Relaxed structures: ScZn2SbO6

In ScZn2SbO6, one Sb atom in 4 was replaced by Sn or Bi. All runs used one cell of 40 atoms, in which the atoms and the lattice relaxed.

ScZn2SbO6 (R3), relaxed in HSE06:
{"group": "R3", "cell": {"a": 5.227, "c": 14.04}, "sites": [["O", "9b", 0.0337, 0.3385, 0.7842], ["O", "9b", 0.043, 0.6793, 0.289], ["Sb", "3a", 0, 0, 0.712], ["Sc", "3a", 0, 0, 0.2168], ["Zn", "3a", 0, 0, 0.4942], ["Zn", "3a", 0, 0, 0.9994]]}

Sn substituting for Sb in ScZn2SbO6 (R3), 1 in 4, relaxed in r2SCAN:
{"group": "R3", "cell": {"a": 10.454, "c": 14.098}, "sites": [["O", "9b", 0.0147, 0.343, 0.2176], ["O", "9b", 0.0185, 0.1825, 0.7118], ["O", "9b", 0.0186, 0.8396, 0.2166], ["O", "9b", 0.0219, 0.684, 0.7115], ["O", "9b", 0.1511, 0.0014, 0.3835], ["O", "9b", 0.1562, 0.6702, 0.2177], ["O", "9b", 0.162, 0.4804, 0.7111], ["O", "9b", 0.1636, 0.1484, 0.8825], ["Sb", "9b", 0.0006, 0.4989, 0.2881], ["Sc", "3a", 0, 0, 0.7816], ["Sc", "9b", 0.0005, 0.5002, 0.7826], ["Sn", "3a", 0, 0, 0.2857], ["Zn", "3a", 0, 0, 0.4949], ["Zn", "3a", 0, 0, 0.9972], ["Zn", "9b", 0.001, 0.5026, 0.5052], ["Zn", "9b", 0.0027, 0.5026, 0.996]]}

Sn substituting for Sb in ScZn2SbO6 (R3), 1 in 4, relaxed in PBEsol:
{"group": "R3", "cell": {"a": 10.449, "c": 14.077}, "sites": [["O", "9b", 0.0151, 0.3421, 0.2174], ["O", "9b", 0.0179, 0.182, 0.7124], ["O", "9b", 0.019, 0.8391, 0.2163], ["O", "9b", 0.0212, 0.6835, 0.712], ["O", "9b", 0.1515, 0.0014, 0.3838], ["O", "9b", 0.1571, 0.6715, 0.2175], ["O", "9b", 0.1621, 0.4809, 0.7117], ["O", "9b", 0.1623, 0.1479, 0.8823], ["Sb", "9b", 0.0007, 0.499, 0.2879], ["Sc", "3a", 0, 0, 0.7816], ["Sc", "9b", 0.0004, 0.5002, 0.7824], ["Sn", "3a", 0, 0, 0.2855], ["Zn", "3a", 0, 0, 0.4946], ["Zn", "3a", 0, 0, 0.997], ["Zn", "9b", 0.0009, 0.5027, 0.5049], ["Zn", "9b", 0.0028, 0.5025, 0.9958]]}

Sn substituting for Sb in ScZn2SbO6 (R3), 1 in 4, relaxed in r2SCAN+D3(BJ)-ATM:
{"group": "R3", "cell": {"a": 10.434, "c": 14.059}, "sites": [["O", "9b", 0.0147, 0.3429, 0.2176], ["O", "9b", 0.0184, 0.1826, 0.712], ["O", "9b", 0.0186, 0.8394, 0.2166], ["O", "9b", 0.0218, 0.684, 0.7116], ["O", "9b", 0.151, 0.0011, 0.3836], ["O", "9b", 0.1564, 0.6703, 0.2178], ["O", "9b", 0.162, 0.4805, 0.7113], ["O", "9b", 0.1635, 0.1484, 0.8825], ["Sb", "9b", 0.0006, 0.4989, 0.288], ["Sc", "3a", 0, 0, 0.7816], ["Sc", "9b", 0.0004, 0.5002, 0.7826], ["Sn", "3a", 0, 0, 0.2855], ["Zn", "3a", 0, 0, 0.4948], ["Zn", "3a", 0, 0, 0.9971], ["Zn", "9b", 0.001, 0.5025, 0.5048], ["Zn", "9b", 0.0026, 0.5025, 0.9959]]}

Bi substituting for Sb in ScZn2SbO6 (R3), 1 in 4, relaxed in r2SCAN:
{"group": "R3", "cell": {"a": 10.503, "c": 14.106}, "sites": [["Bi", "3a", 0, 0, 0.2856], ["O", "9b", 0.0003, 0.1535, 0.3824], ["O", "9b", 0.0141, 0.8353, 0.2138], ["O", "9b", 0.0168, 0.3457, 0.2172], ["O", "9b", 0.0211, 0.6815, 0.71], ["O", "9b", 0.0229, 0.1831, 0.7124], ["O", "9b", 0.154, 0.6693, 0.2169], ["O", "9b", 0.161, 0.4799, 0.7108], ["O", "9b", 0.1636, 0.148, 0.8818], ["Sb", "9b", 0.1666, 0.3339, 0.6211], ["Sc", "3a", 0, 0, 0.7831], ["Sc", "9b", 0.1665, 0.8324, 0.1157], ["Zn", "3a", 0, 0, 0.5065], ["Zn", "3a", 0, 0, 0.9998], ["Zn", "9b", 0.0053, 0.501, 0.5037], ["Zn", "9b", 0.1679, 0.8305, 0.3331]]}

Bi substituting for Sb in ScZn2SbO6 (R3), 1 in 4, relaxed in PBEsol:
{"group": "R3", "cell": {"a": 10.499, "c": 14.086}, "sites": [["Bi", "3a", 0, 0, 0.2855], ["O", "9b", 0.0005, 0.154, 0.3829], ["O", "9b", 0.0145, 0.8344, 0.2139], ["O", "9b", 0.0172, 0.3447, 0.2168], ["O", "9b", 0.0207, 0.6812, 0.7106], ["O", "9b", 0.0222, 0.1825, 0.7128], ["O", "9b", 0.1549, 0.6705, 0.2167], ["O", "9b", 0.1611, 0.4806, 0.7113], ["O", "9b", 0.1623, 0.1476, 0.8816], ["Sb", "9b", 0.1665, 0.3339, 0.6209], ["Sc", "3a", 0, 0, 0.7829], ["Sc", "9b", 0.1666, 0.8325, 0.1156], ["Zn", "3a", 0, 0, 0.5063], ["Zn", "3a", 0, 0, 0.9993], ["Zn", "9b", 0.0053, 0.5011, 0.5035], ["Zn", "9b", 0.1677, 0.8304, 0.3327]]}

Bi substituting for Sb in ScZn2SbO6 (R3), 1 in 4, relaxed in r2SCAN+D3(BJ)-ATM:
{"group": "R3", "cell": {"a": 10.483, "c": 14.067}, "sites": [["Bi", "3a", 0, 0, 0.2855], ["O", "9b", 0.0005, 0.1535, 0.3826], ["O", "9b", 0.0141, 0.8351, 0.214], ["O", "9b", 0.0168, 0.3455, 0.2172], ["O", "9b", 0.0211, 0.6816, 0.7102], ["O", "9b", 0.0228, 0.1831, 0.7125], ["O", "9b", 0.1542, 0.6694, 0.217], ["O", "9b", 0.1611, 0.48, 0.711], ["O", "9b", 0.1634, 0.148, 0.8819], ["Sb", "9b", 0.1666, 0.3339, 0.621], ["Sc", "3a", 0, 0, 0.783], ["Sc", "9b", 0.1666, 0.8324, 0.1157], ["Zn", "3a", 0, 0, 0.5061], ["Zn", "3a", 0, 0, 0.9996], ["Zn", "9b", 0.0053, 0.501, 0.5034], ["Zn", "9b", 0.1678, 0.8304, 0.3329]]}

Bi substituting for Sb in ScZn2SbO6 (R3), 1 in 4, relaxed in HSE06:
{"group": "R3", "cell": {"a": 10.495, "c": 14.105}, "sites": [["Bi", "3a", 0, 0, 0.286], ["O", "9b", 0.0149, 0.8377, 0.2137], ["O", "9b", 0.0173, 0.347, 0.2172], ["O", "9b", 0.0216, 0.6813, 0.7097], ["O", "9b", 0.0238, 0.183, 0.7121], ["O", "9b", 0.1529, 0.6688, 0.2169], ["O", "9b", 0.1533, 0.0012, 0.3816], ["O", "9b", 0.1604, 0.479, 0.7107], ["O", "9b", 0.1641, 0.1478, 0.8819], ["Sb", "9b", 0.1668, 0.3339, 0.6213], ["Sc", "3a", 0, 0, 0.7835], ["Sc", "9b", 0.1665, 0.8325, 0.116], ["Zn", "3a", 0, 0, 0.0002], ["Zn", "3a", 0, 0, 0.5069], ["Zn", "9b", 0.0048, 0.5009, 0.5039], ["Zn", "9b", 0.1682, 0.8308, 0.3334]]}
